Relaxed crystal structures

TlMgCl3 (Pm-3m), relaxed in r2SCAN+rVV10:
{"group": "Pm-3m", "cell": {"a": 4.94}, "sites": [["Tl", "1a", 0, 0, 0], ["Mg", "1b", 0.5, 0.5, 0.5], ["Cl", "3c", 0, 0.5, 0.5]]}

K2TlCl3 (P4/mmm), relaxed in r2SCAN+rVV10:
{"group": "P4/mmm", "cell": {"a": 3.749, "c": 11.293}, "sites": [["Tl", "1a", 0, 0, 0], ["K", "2g", 0, 0, 0.335], ["Cl", "2h", 0.5, 0.5, 0.1727], ["Cl", "1d", 0.5, 0.5, 0.5]]}

K3Tl2Cl5 (P4/mmm), relaxed in r2SCAN+rVV10:
{"group": "P4/mmm", "cell": {"a": 3.754, "c": 18.844}, "sites": [["Cl", "1c", 0.5, 0.5, 0], ["Tl", "2g", 0, 0, 0.1017], ["Cl", "2h", 0.5, 0.5, 0.2051], ["K", "2g", 0, 0, 0.3023], ["Cl", "2h", 0.5, 0.5, 0.4012], ["K", "1b", 0, 0, 0.5]]}

KNaTl2Cl6 (R3), relaxed in r2SCAN+rVV10:
{"group": "R3", "cell": {"a": 7.459, "c": 17.183}, "sites": [["Tl", "3a", 0, 0, 0], ["Na", "3a", 0, 0, 0.5021], ["K", "3a", 0, 0, 0.2468], ["Tl", "3a", 0, 0, 0.7567], ["Cl", "9b", 0.2351, 0.3188, 0.0851], ["Cl", "9b", 0.7601, 0.6852, 0.9139]]}

NaTlCl3 (R3), relaxed in r2SCAN+rVV10:
{"group": "R3", "cell": {"a": 7.129, "c": 18.303}, "sites": [["Tl", "3a", 0, 0, 0], ["Na", "3a", 0, 0, 0.5149], ["Na", "3a", 0, 0, 0.3064], ["Tl", "3a", 0, 0, 0.7762], ["Cl", "9b", 0.2407, 0.3366, 0.0796], ["Cl", "9b", 0.7146, 0.6936, 0.9156]]}

CsNaTl2Cl6 (R3), relaxed in r2SCAN+rVV10:
{"group": "R3", "cell": {"a": 7.482, "c": 17.825}, "sites": [["Tl", "3a", 0, 0, 0], ["Na", "3a", 0, 0, 0.4989], ["Cs", "3a", 0, 0, 0.2513], ["Tl", "3a", 0, 0, 0.7654], ["Cl", "9b", 0.2213, 0.3218, 0.0819], ["Cl", "9b", 0.8029, 0.6814, 0.9137]]}

Rb3Tl2Cl5 (P4/mmm), relaxed in r2SCAN+rVV10:
{"group": "P4/mmm", "cell": {"a": 3.85, "c": 19.231}, "sites": [["Cl", "1c", 0.5, 0.5, 0], ["Tl", "2g", 0, 0, 0.0974], ["Cl", "2h", 0.5, 0.5, 0.1963], ["Rb", "2g", 0, 0, 0.297], ["Cl", "2h", 0.5, 0.5, 0.3985], ["Rb", "1b", 0, 0, 0.5]]}
